Relaxed crystal structures

LaPtP (P-6m2), relaxed in r2SCAN:
{"group": "P-6m2", "cell": {"a": 4.23, "c": 4.105}, "sites": [["La", "1a", 0, 0, 0], ["Pt", "1d", "1/3", "2/3", 0.5], ["P", "1f", "2/3", "1/3", 0.5]]}

AcPtP (P-6m2), relaxed in r2SCAN:
{"group": "P-6m2", "cell": {"a": 4.312, "c": 4.249}, "sites": [["Ac", "1a", 0, 0, 0], ["Pt", "1d", "1/3", "2/3", 0.5], ["P", "1f", "2/3", "1/3", 0.5]]}

RaPtP (P-6m2), relaxed in r2SCAN:
{"group": "P-6m2", "cell": {"a": 4.194, "c": 5.021}, "sites": [["Ra", "1a", 0, 0, 0], ["Pt", "1d", "1/3", "2/3", 0.5], ["P", "1f", "2/3", "1/3", 0.5]]}

AcPtP (P63/mmc), relaxed in r2SCAN:
{"group": "P6_3/mmc", "cell": {"a": 4.3, "c": 8.542}, "sites": [["Ac", "2a", 0, 0, 0], ["Pt", "2c", "1/3", "2/3", 0.25], ["P", "2d", "1/3", "2/3", 0.75]]}
